Relaxed structures from a DFT study of an O vacancy near the interface of amorphous HfO2 on amorphous InGaZn4O7

They can include metastable forms and reference structures, such as a clean host or a free molecule. Learned potentials proposed many of the starting structures, and made any amorphous part.

A reaction's end (Ga11HHf40In11O156Zn44, charge +1), relaxed in r2SCAN:
263
Lattice="11 0 0 0 11 0 0 0 26.5684" pbc="T T T"
O 4.381 8.618 0.131
O 10.945 7.133 0.545
O 2.959 6.471 0.643
In 1.48 2.522 0.864
O 6.757 8.985 0.932
O 9.703 9.508 0.882
Zn 7.337 7.129 1.127
Zn 0.138 10.802 1.059
O 6.173 5.569 1.304
Zn 5.896 1.812 1.443
O 1.873 9.98 1.387
O 1.283 4.486 1.477
Zn 2.868 8.372 1.456
O 5.168 10.995 1.539
In 7.979 10.524 1.604
O 10.854 1.581 2.027
Zn 4.422 6.012 1.974
Zn 3.315 0.059 2.152
Zn 10.162 7.932 2.186
O 7.789 1.456 2.323
O 2.626 1.859 2.484
Zn 5.534 9.144 2.543
O 5.38 3.275 2.565
O 8.897 4.135 2.671
Zn 6.921 4.38 2.692
Ga 9.294 2.371 2.782
O 8.42 7.265 2.786
O 4.227 7.802 2.869
Zn 1.46 5.18 3.229
O 3.443 5.423 3.607
O 0.108 6.519 3.643
O 7.047 9.963 3.591
Zn 0.979 1.845 3.725
In 3.732 3.223 3.748
O 10.263 9.184 3.907
O 3.991 10.571 3.999
In 9.042 5.716 4.124
Zn 5.786 0.253 4.378
O 1.714 3.531 4.44
O 9.958 1.883 4.518
Zn 8.215 8.705 4.476
O 7.089 4.885 4.618
Ga 3.613 7.043 4.609
O 2.189 8.356 4.564
Zn 10.146 10.946 4.725
Ga 0.403 7.961 4.766
O 5.031 2.066 5.028
O 1.276 0.301 5.09
Ga 2.743 10.03 5.169
Zn 6.375 3.365 5.473
O 8.281 7.199 5.675
O 5.058 7.385 5.695
Zn 1.051 4.691 5.923
O 10.055 4.963 5.861
Zn 9.567 3.071 6.111
Zn 6.531 6.145 6.094
O 8.898 10.383 6.102
O 2.391 6.093 6.258
O 6.011 10.851 6.378
Ga 1.189 1.351 6.644
O 0.098 7.935 6.573
O 7.773 2.417 6.732
Zn 5.378 8.987 6.724
Zn 4.679 1.309 6.768
Ga 7.694 0.499 6.932
O 0.467 2.996 6.928
O 5.359 4.5 6.878
O 3.303 9.489 6.88
In 9.478 6.57 7.327
O 2.858 1.128 7.401
Zn 10.206 9.562 7.369
Zn 3.715 5.289 7.476
Zn 1.994 7.656 7.547
O 0.108 0.295 7.706
O 7.647 5.51 7.964
O 6.365 8.334 8.323
In 6.597 3.638 8.409
O 5.235 2.012 8.511
Ga 2.673 10.454 8.463
O 7.71 0.263 8.746
Zn 0.656 3.883 8.72
O 10.71 5.575 8.735
O 3.501 6.887 8.835
O 9.417 8.384 8.753
O 1.474 9.079 8.841
O 2.62 4.138 8.887
Zn 3.323 2.346 9.213
Ga 0.247 0.922 9.442
Zn 4.647 8.349 9.407
Zn 5.76 0.523 9.606
In 6.752 6.447 9.589
O 4.207 10.239 9.59
O 2.051 0.764 9.834
O 10.685 2.595 9.811
In 7.722 9.335 9.788
O 5.361 4.885 10.036
In 10.963 8.935 10.314
Zn 8.271 1.333 10.435
O 7.374 3.1 10.402
In 3.304 5.504 10.443
O 10.121 10.875 10.396
Ga 10.298 5.911 10.469
O 6.064 7.992 10.823
O 8.442 6.114 10.876
O 4.065 2.079 11.061
O 0.542 7.107 11.101
O 6.902 10.967 11.093
Zn 5.574 3.332 11.348
O 8.948 8.868 11.498
In 3.343 10.961 11.524
Zn 8.43 4.25 11.608
O 10.426 4.543 11.727
Zn 10.754 2.612 11.766
O 1.605 9.779 11.945
O 2.285 4.594 12.072
O 3.729 6.871 12.098
Zn 2.082 7.937 12.19
O 9.078 1.581 12.304
Zn 9.441 10.617 12.258
Zn 2.706 2.666 12.366
Zn 8.326 7.386 12.535
Ga 5.191 7.932 12.517
O 4.722 9.71 12.605
Zn 6.404 10.747 12.945
O 1.002 1.801 12.965
Zn 0.576 5.434 13.068
O 5.134 3.977 13.163
O 6.559 7.041 13.397
O 3.682 0.878 13.482
O 8.188 4.093 13.538
Zn 3.477 5.094 13.619
Zn 1.071 10.828 13.703
O 6.537 1.59 13.786
Zn 6.487 5.103 13.849
O 1.422 7.088 13.795
Ga 8.268 2.257 13.877
O 9.545 6.653 13.887
O 10.228 9.932 13.886
Zn 10.779 8.086 14.346
O 7.178 9.571 14.303
O 2.928 3.178 14.37
Hf 4.774 2.177 14.639
Zn 4.075 10.203 14.611
O 10.919 4.268 14.657
O 4.523 8.186 14.792
O 2.167 9.668 14.93
Hf 1.109 2.66 14.962
O 9.342 1.5 15.18
Hf 9.243 5.235 15.31
Hf 8.776 10.272 15.384
O 3.134 5.715 15.459
Hf 2.588 7.666 15.471
Hf 6.51 7.833 15.537
O 1.01 0.829 15.61
O 7.209 5.843 15.551
O 4.776 0.666 16.027
O 5.056 3.712 16.037
O 8.16 3.685 16.147
O 8.473 8.315 16.128
O 0.64 7.779 16.189
O 7.561 0.424 16.545
O 10.305 9.926 16.627
O 1.8 3.286 16.795
Hf 1.342 10.266 16.899
O 5.893 9.089 17.045
O 5.452 6.559 17.092
Hf 8.734 2.034 17.206
Hf 3.33 4.606 17.156
Hf 6.515 4.594 17.195
O 9.576 5.996 17.177
O 2.91 8.758 17.239
Hf 10.127 7.977 17.497
Hf 5.861 0.059 17.666
O 1.969 0.692 18.109
O 10.238 3.5 18.055
Hf 4.501 7.929 18.219
O 10.187 1.006 18.262
O 7.238 2.856 18.29
O 2.975 6.234 18.322
Hf 0.914 2.294 18.506
O 4.875 4.25 18.477
O 0.375 9.332 18.686
O 7.525 5.628 18.877
O 8.761 8.698 18.916
O 7.516 0.31 19.009
O 4.744 9.877 18.999
O 5.103 1.5 19.214
O 2.311 3.82 19.178
Hf 9.624 5.096 19.171
O 0.195 6.699 19.182
H 7.077 5.212 19.634
Hf 9.383 10.635 19.571
Hf 4.184 3.255 20.092
Hf 1.826 5.689 20.068
Hf 7.206 2.01 20.309
O 8.637 3.668 20.386
Hf 7.739 7.862 20.413
Hf 1.116 8.878 20.448
O 0.627 2.029 20.516
Hf 4.368 0.012 20.565
O 2.733 7.588 20.621
O 2.406 10.386 20.605
O 10.944 4.665 20.731
O 8.988 1.166 20.831
O 8.951 6.426 20.914
O 5.918 3.494 21.065
O 10.884 10.415 21.071
O 3.35 1.713 21.201
O 3.518 4.965 21.191
O 8.395 9.589 21.315
O 6.166 0.56 21.44
Hf 10.007 2.774 21.577
Hf 4.684 7.463 21.68
Hf 1.587 0.798 21.879
O 4.671 9.507 21.943
O 10.943 8.005 22.037
O 6.669 8.091 22.164
O 1.374 5.944 22.305
Hf 10.188 5.928 22.477
O 5.762 5.946 22.562
O 7.821 2.574 22.672
Hf 6.554 10.133 22.795
O 1.693 3.212 22.937
Hf 9.914 9.939 22.891
O 10.819 1.177 22.971
Hf 6.525 4.117 22.973
O 1.572 9.738 23.011
Hf 2.897 4.665 23.132
O 10.275 3.98 23.207
O 3.55 7.282 23.339
O 8.259 5.538 23.432
Hf 1.518 7.712 23.463
O 4.607 3.514 23.617
O 8.284 10.945 23.576
O 2.377 0.986 23.807
O 8.824 8.324 23.788
Hf 7.102 7.128 24.106
O 5.721 0.611 24.225
Hf 0.509 2.487 24.524
O 10.926 6.754 24.458
O 6.034 8.918 24.529
Hf 7.738 1.555 24.688
O 2.422 5.7 24.837
O 10.77 9.718 24.787
Hf 4.054 1.914 24.864
Zn 9.127 4.191 24.908
O 7.183 3.629 24.972
Hf 1.842 10.443 25.042
O 9.528 2.129 25.131
O 5.589 6.118 25.204
O 2.149 8.42 25.27
Hf 3.9 7.166 25.466
O 2.39 2.947 25.584
O 10.969 4.141 25.733
Hf 9.833 8.129 25.659
O 3.667 0.063 25.79
O 8.165 7.034 25.911
O 0.809 0.916 26.058
Hf 5.545 10.198 26.107
O 7.278 0.406 26.326
Zn 5.911 4.428 26.273
O 5.132 2.615 26.367
Hf 1.09 5.658 26.42

A reaction's end (Ga11HHf40In11O156Zn44, charge +1), relaxed in r2SCAN:
263
Lattice="11 0 0 0 11 0 0 0 26.5684" pbc="T T T"
O 4.423 8.613 0.126
O 10.943 7.105 0.533
O 2.974 6.462 0.655
In 1.471 2.51 0.864
O 6.805 8.961 0.886
O 9.728 9.486 0.852
Zn 7.355 7.098 1.105
Zn 0.16 10.78 1.06
O 6.187 5.546 1.306
Zn 5.906 1.795 1.436
Zn 2.888 8.369 1.445
O 1.898 9.977 1.393
O 1.292 4.477 1.488
O 5.191 10.972 1.5
In 8.002 10.511 1.578
O 10.86 1.563 2.029
Zn 4.438 5.996 1.977
Zn 3.345 0.06 2.142
Zn 10.175 7.912 2.175
O 7.803 1.442 2.301
O 2.629 1.849 2.486
Zn 5.559 9.132 2.479
O 5.383 3.254 2.562
O 8.9 4.122 2.677
Zn 6.924 4.359 2.697
Ga 9.301 2.359 2.779
O 8.43 7.251 2.775
O 4.252 7.8 2.859
Zn 1.472 5.177 3.236
O 3.455 5.424 3.616
O 0.114 6.514 3.645
O 7.054 9.951 3.565
Zn 0.987 1.838 3.727
In 3.737 3.211 3.748
O 10.266 9.179 3.899
O 3.992 10.577 3.997
In 9.044 5.708 4.124
Zn 5.793 0.225 4.379
O 1.721 3.525 4.447
Zn 8.213 8.686 4.447
O 9.961 1.878 4.517
O 7.088 4.88 4.621
Ga 3.632 7.057 4.592
O 2.196 8.355 4.561
Zn 10.141 10.94 4.722
Ga 0.407 7.959 4.766
O 5.037 2.058 5.029
O 1.274 0.297 5.096
Ga 2.745 10.033 5.166
Zn 6.372 3.361 5.481
O 8.277 7.197 5.668
O 5.055 7.388 5.706
Zn 1.05 4.687 5.928
O 10.051 4.962 5.865
Zn 9.564 3.068 6.108
Zn 6.527 6.143 6.095
O 8.896 10.395 6.106
O 2.375 6.093 6.275
O 6.012 10.846 6.379
Ga 1.185 1.35 6.648
O 0.091 7.941 6.572
O 7.771 2.423 6.738
Zn 5.369 8.987 6.744
Zn 4.678 1.305 6.767
Ga 7.691 0.505 6.94
O 0.459 2.994 6.931
O 5.352 4.505 6.879
O 3.298 9.496 6.883
In 9.468 6.575 7.327
O 2.857 1.135 7.406
Zn 10.197 9.567 7.367
Zn 3.709 5.298 7.476
Zn 1.989 7.66 7.55
O 0.11 0.294 7.715
O 7.629 5.529 7.974
O 6.35 8.346 8.35
In 6.586 3.654 8.42
O 5.235 2.02 8.505
Ga 2.664 10.46 8.467
Zn 0.64 3.889 8.722
O 10.681 5.573 8.744
O 7.703 0.274 8.755
O 3.496 6.896 8.846
O 9.404 8.392 8.754
O 1.47 9.08 8.848
O 2.604 4.145 8.886
Zn 3.319 2.357 9.209
Zn 4.631 8.361 9.441
Ga 0.238 0.927 9.45
Zn 5.748 0.543 9.622
In 6.732 6.459 9.606
O 4.199 10.254 9.597
O 2.042 0.774 9.838
O 10.671 2.6 9.817
In 7.709 9.346 9.799
O 5.343 4.893 10.034
In 10.945 8.939 10.31
Zn 8.263 1.361 10.435
O 7.369 3.127 10.418
In 3.285 5.507 10.443
O 10.105 10.879 10.397
Ga 10.267 5.916 10.477
O 8.416 6.124 10.896
O 6.044 7.994 10.857
O 4.071 2.097 11.047
O 0.523 7.11 11.097
O 6.9 10.986 11.102
Zn 5.572 3.356 11.365
O 8.925 8.864 11.508
In 3.326 10.983 11.529
Zn 8.397 4.276 11.664
O 10.398 4.555 11.742
Zn 10.755 2.631 11.771
O 1.582 9.795 11.94
O 2.273 4.594 12.077
O 3.699 6.88 12.108
Zn 2.057 7.951 12.177
Zn 9.396 10.628 12.245
O 9.072 1.606 12.311
Zn 2.742 2.671 12.397
Zn 8.278 7.388 12.561
Ga 5.162 7.94 12.557
O 4.693 9.725 12.6
Zn 6.359 10.776 12.944
O 1.012 1.83 12.967
Zn 0.556 5.447 13.072
O 5.136 4.003 13.171
O 6.519 7.028 13.441
O 3.709 0.933 13.471
O 8.163 4.113 13.597
Zn 3.488 5.129 13.589
Zn 1.036 10.859 13.68
O 6.529 1.607 13.796
O 1.368 7.123 13.79
Ga 8.256 2.277 13.881
O 9.51 6.674 13.917
O 10.186 9.979 13.883
Zn 6.455 5.087 14.007
Zn 10.72 8.129 14.326
O 7.131 9.588 14.298
O 2.944 3.209 14.411
Zn 4.062 10.255 14.615
Hf 4.795 2.225 14.686
O 10.915 4.289 14.656
O 4.48 8.206 14.763
O 2.164 9.723 14.904
Hf 1.112 2.697 14.965
O 9.287 1.536 15.214
Hf 9.251 5.256 15.366
O 3.123 5.756 15.417
Hf 2.548 7.7 15.42
Hf 8.711 10.345 15.363
O 0.952 0.862 15.586
O 7.221 5.904 15.65
Hf 6.466 7.859 15.552
O 5.119 3.776 16.045
O 4.74 0.693 16.05
O 8.429 8.367 16.135
O 0.622 7.951 16.175
O 8.175 3.765 16.277
O 7.48 0.478 16.53
O 10.214 10.013 16.619
O 1.806 3.303 16.8
Hf 1.269 10.298 16.849
O 5.794 9.115 17.009
Hf 3.378 4.593 17.076
O 5.371 6.598 17.133
O 9.77 6.038 17.17
O 2.872 8.785 17.22
Hf 8.686 2.054 17.272
Hf 6.575 4.737 17.41
Hf 10.058 8.057 17.454
Hf 5.838 0.048 17.673
O 1.95 0.688 18.068
O 10.236 3.512 18.095
O 2.925 6.192 18.238
Hf 4.336 7.931 18.23
O 10.173 1.037 18.277
O 7.255 2.942 18.407
Hf 0.911 2.296 18.502
O 4.862 4.261 18.499
O 0.277 9.427 18.667
O 7.638 5.891 18.841
O 8.713 8.704 18.901
O 7.553 0.377 18.972
O 4.867 9.753 19.101
O 5.059 1.443 19.195
O 2.32 3.778 19.207
Hf 9.542 5.077 19.206
O 0.374 6.912 19.367
Hf 9.401 10.617 19.57
H 5.639 7.319 19.848
Hf 1.882 5.657 20.041
Hf 4.181 3.203 20.085
Hf 7.716 7.656 20.266
Hf 1.092 8.75 20.348
Hf 7.239 2.002 20.367
O 8.661 3.672 20.446
O 2.941 7.599 20.41
O 0.677 1.985 20.515
O 2.427 10.293 20.547
Hf 4.378 10.96 20.59
O 10.98 4.675 20.705
O 9.033 1.142 20.85
O 9.073 6.464 20.913
O 5.888 3.42 21.1
O 10.926 10.345 21.053
O 3.358 1.652 21.228
O 3.571 4.986 21.167
O 8.403 9.518 21.288
O 6.203 0.493 21.417
Hf 10.083 2.743 21.565
Hf 4.65 7.433 21.718
Hf 1.61 0.683 21.855
O 6.686 7.986 22.029
O 4.703 9.463 21.965
O 10.974 8.029 22.078
O 1.445 6.021 22.262
Hf 10.258 5.9 22.465
O 5.71 5.909 22.62
O 7.806 2.517 22.654
Hf 6.647 10.028 22.71
Hf 9.902 9.887 22.835
O 10.859 1.158 22.936
O 1.737 3.303 22.972
Hf 6.548 4.088 22.958
O 1.719 9.736 23.03
Hf 2.975 4.71 23.13
O 10.306 3.959 23.192
O 8.267 5.511 23.361
O 3.551 7.306 23.352
Hf 1.503 7.741 23.514
O 4.631 3.504 23.631
O 8.304 10.91 23.553
O 2.344 1.026 23.814
O 8.794 8.305 23.781
Hf 7.117 7.07 24.089
O 5.745 0.59 24.219
Hf 0.567 2.462 24.497
O 10.921 6.71 24.455
O 6.064 8.874 24.463
Hf 7.754 1.523 24.649
O 10.825 9.617 24.704
O 2.435 5.705 24.84
Hf 4.079 1.9 24.851
Zn 9.162 4.142 24.895
O 7.215 3.615 24.952
Hf 1.875 10.439 25.047
O 9.556 2.1 25.077
O 5.597 6.107 25.229
O 2.163 8.41 25.319
Hf 3.915 7.158 25.487
O 2.422 2.916 25.618
Hf 9.83 8.098 25.644
O 0.001 4.103 25.736
O 3.697 0.036 25.758
O 8.184 6.958 25.885
Hf 5.589 10.182 26.043
O 0.812 0.883 26.052
O 7.314 0.374 26.298
Zn 5.936 4.405 26.263
O 5.169 2.594 26.354
Hf 1.102 5.633 26.421

A reaction's end (Ga11HHf40In11O156Zn44, charge +1), relaxed in r2SCAN:
263
Lattice="11 0 0 0 11 0 0 0 26.5684" pbc="T T T"
O 4.388 8.647 0.162
O 10.958 7.123 0.537
O 2.981 6.484 0.637
In 1.462 2.512 0.876
O 6.787 8.975 0.903
O 9.718 9.494 0.86
Zn 7.351 7.113 1.119
Zn 0.156 10.787 1.059
O 6.186 5.558 1.304
Zn 5.912 1.81 1.437
O 1.878 9.978 1.438
O 1.297 4.486 1.481
Zn 2.87 8.371 1.474
O 5.179 10.994 1.523
In 7.998 10.515 1.593
O 10.854 1.566 2.032
Zn 4.434 6.006 1.966
Zn 3.331 0.06 2.164
Zn 10.18 7.92 2.18
O 7.796 1.444 2.323
O 2.627 1.853 2.491
Zn 5.549 9.133 2.508
O 5.382 3.267 2.555
O 8.904 4.126 2.671
Zn 6.926 4.37 2.692
Ga 9.298 2.362 2.788
O 8.434 7.257 2.778
O 4.247 7.796 2.871
Zn 1.471 5.176 3.234
O 3.455 5.419 3.605
O 0.117 6.516 3.641
O 7.056 9.95 3.574
Zn 0.987 1.837 3.733
In 3.74 3.217 3.745
O 10.27 9.179 3.901
O 4.005 10.568 4.005
In 9.053 5.707 4.12
Zn 5.803 0.241 4.374
O 1.721 3.527 4.442
O 9.965 1.876 4.521
Zn 8.22 8.685 4.451
O 7.098 4.879 4.616
Ga 3.629 7.039 4.603
O 2.201 8.351 4.564
Zn 10.151 10.938 4.724
Ga 0.413 7.96 4.763
O 5.042 2.06 5.024
O 1.283 0.293 5.095
Ga 2.753 10.025 5.17
Zn 6.382 3.36 5.474
O 8.292 7.194 5.667
O 5.066 7.378 5.7
Zn 1.061 4.683 5.923
O 10.066 4.958 5.861
Zn 9.575 3.067 6.112
Zn 6.542 6.14 6.089
O 8.908 10.387 6.11
O 2.397 6.086 6.261
O 6.022 10.849 6.376
Ga 1.198 1.344 6.648
O 0.108 7.935 6.571
O 7.781 2.416 6.737
Zn 5.391 8.987 6.711
Zn 4.684 1.306 6.763
Ga 7.703 0.5 6.936
O 0.472 2.988 6.93
O 5.368 4.497 6.879
O 3.31 9.485 6.886
In 9.49 6.566 7.321
O 2.868 1.124 7.409
Zn 10.211 9.558 7.367
Zn 3.722 5.282 7.472
Zn 2.002 7.651 7.542
O 0.131 0.28 7.716
O 7.661 5.504 7.957
O 6.375 8.334 8.315
In 6.607 3.632 8.408
O 5.242 2.008 8.509
Ga 2.675 10.449 8.469
Zn 0.659 3.883 8.717
O 10.719 5.579 8.743
O 7.716 0.266 8.754
O 3.505 6.878 8.834
O 9.426 8.38 8.755
O 2.623 4.131 8.888
O 1.491 9.062 8.856
Zn 3.33 2.341 9.215
Ga 0.256 0.919 9.448
Zn 4.647 8.347 9.378
Zn 5.757 0.524 9.609
In 6.754 6.444 9.569
O 4.212 10.233 9.602
O 2.059 0.757 9.845
O 10.686 2.592 9.804
In 7.73 9.336 9.782
O 5.361 4.891 10.037
In 10.969 8.925 10.313
Zn 8.259 1.343 10.435
O 7.375 3.112 10.41
In 3.302 5.497 10.441
O 10.133 10.865 10.398
Ga 10.29 5.91 10.473
O 6.066 7.991 10.805
O 8.434 6.122 10.877
O 4.076 2.08 11.062
O 0.528 7.104 11.134
O 6.894 10.964 11.1
Zn 5.577 3.346 11.353
O 8.933 8.868 11.504
In 3.352 10.953 11.533
Zn 8.405 4.272 11.635
O 10.407 4.546 11.736
Zn 10.752 2.621 11.753
O 1.614 9.772 11.958
O 2.283 4.592 12.081
O 3.726 6.861 12.115
Zn 2.079 7.928 12.213
Zn 9.438 10.621 12.243
O 9.075 1.589 12.297
Zn 2.723 2.665 12.376
Zn 8.309 7.378 12.536
Ga 5.206 7.913 12.471
O 4.711 9.676 12.654
Zn 6.379 10.749 12.944
O 1.004 1.816 12.951
Zn 0.572 5.426 13.07
O 5.14 3.978 13.171
O 6.536 7.046 13.421
O 3.689 0.885 13.477
O 8.156 4.111 13.563
Zn 3.495 5.112 13.605
Zn 1.083 10.825 13.691
O 6.542 1.577 13.796
O 1.418 7.075 13.826
Ga 8.258 2.276 13.857
O 9.517 6.676 13.912
O 10.224 9.941 13.873
Zn 6.451 5.101 13.965
Zn 10.769 8.096 14.339
O 7.149 9.57 14.324
O 2.921 3.187 14.404
Hf 4.782 2.183 14.647
Zn 4.079 10.209 14.649
O 10.888 4.283 14.657
Hf 1.082 2.672 14.938
O 4.511 8.184 14.933
O 2.184 9.671 14.936
O 9.329 1.505 15.161
Hf 9.232 5.276 15.354
Hf 8.772 10.306 15.361
O 3.216 5.736 15.452
Hf 2.561 7.664 15.499
Hf 6.519 7.912 15.532
O 0.988 0.833 15.563
O 7.166 5.885 15.643
O 4.783 0.672 16.037
O 5.075 3.723 16.018
O 8.479 8.342 16.14
O 8.179 3.703 16.18
O 0.631 7.879 16.193
O 7.563 0.416 16.561
O 10.268 9.982 16.612
O 1.744 3.281 16.788
Hf 1.302 10.309 16.883
Hf 3.324 4.517 17.086
O 5.854 9.085 17.096
Hf 8.763 2.024 17.182
O 9.765 6.025 17.168
Hf 6.575 4.491 17.335
O 2.829 8.805 17.289
O 5.542 6.611 17.389
Hf 10.105 8.034 17.493
Hf 5.867 0.038 17.688
O 10.204 3.49 18.035
H 6.29 6.69 18.045
O 1.941 0.733 18.083
O 2.937 6.184 18.182
O 10.161 1.014 18.285
O 7.231 2.76 18.288
Hf 4.292 7.998 18.366
Hf 0.876 2.315 18.529
O 4.833 4.166 18.456
O 7.578 5.675 18.693
O 0.285 9.458 18.689
O 8.734 8.681 18.909
O 7.485 0.235 19.047
O 4.693 9.886 19.033
O 2.292 3.799 19.188
Hf 9.466 5.051 19.166
O 5.1 1.472 19.254
O 0.383 6.961 19.345
Hf 9.385 10.601 19.577
Hf 1.866 5.684 20.012
Hf 4.17 3.226 20.107
Hf 7.188 1.947 20.33
O 8.619 3.602 20.348
O 2.959 7.644 20.33
Hf 7.722 7.801 20.384
Hf 1.083 8.777 20.368
O 0.615 2.014 20.537
Hf 4.349 0.001 20.612
O 2.399 10.325 20.568
O 10.932 4.695 20.675
O 8.982 1.112 20.853
O 8.986 6.406 20.858
O 5.895 3.422 21.09
O 3.567 5.021 21.128
O 10.897 10.361 21.071
O 3.311 1.686 21.214
O 8.392 9.535 21.315
O 6.164 0.527 21.478
Hf 9.984 2.737 21.582
Hf 4.696 7.455 21.678
Hf 1.564 0.709 21.85
O 4.681 9.486 21.965
O 6.677 8.033 22.149
O 10.917 8.034 22.074
O 1.433 6.059 22.203
Hf 10.245 5.91 22.396
O 5.7 5.914 22.614
O 7.861 2.565 22.651
Hf 6.568 10.089 22.813
Hf 6.555 4.109 22.94
Hf 9.885 9.922 22.874
O 10.832 1.185 22.954
O 1.77 3.383 23.024
O 1.651 9.752 23.015
Hf 3.018 4.791 23.118
O 10.302 3.985 23.171
O 3.517 7.292 23.301
O 8.265 5.552 23.353
Hf 1.479 7.747 23.505
O 4.636 3.524 23.621
O 8.283 10.956 23.566
O 2.331 1.05 23.793
O 8.759 8.366 23.832
Hf 7.102 7.09 24.116
O 5.733 0.585 24.234
O 10.909 6.734 24.445
Hf 0.57 2.513 24.492
O 5.983 8.874 24.526
Hf 7.758 1.562 24.688
O 10.807 9.65 24.733
O 2.43 5.748 24.832
Hf 4.054 1.939 24.856
O 7.211 3.65 24.938
Zn 9.162 4.198 24.877
Hf 1.852 10.47 25.027
O 9.551 2.142 25.091
O 5.576 6.126 25.232
O 2.171 8.451 25.288
Hf 3.913 7.219 25.467
O 2.421 2.932 25.641
O 0 4.138 25.721
Hf 9.824 8.108 25.655
O 3.67 0.072 25.761
O 8.185 6.957 25.903
O 0.803 0.906 26.05
Hf 5.555 10.212 26.092
O 7.304 0.401 26.319
O 5.185 2.603 26.339
Zn 5.932 4.428 26.259
Hf 1.113 5.652 26.422
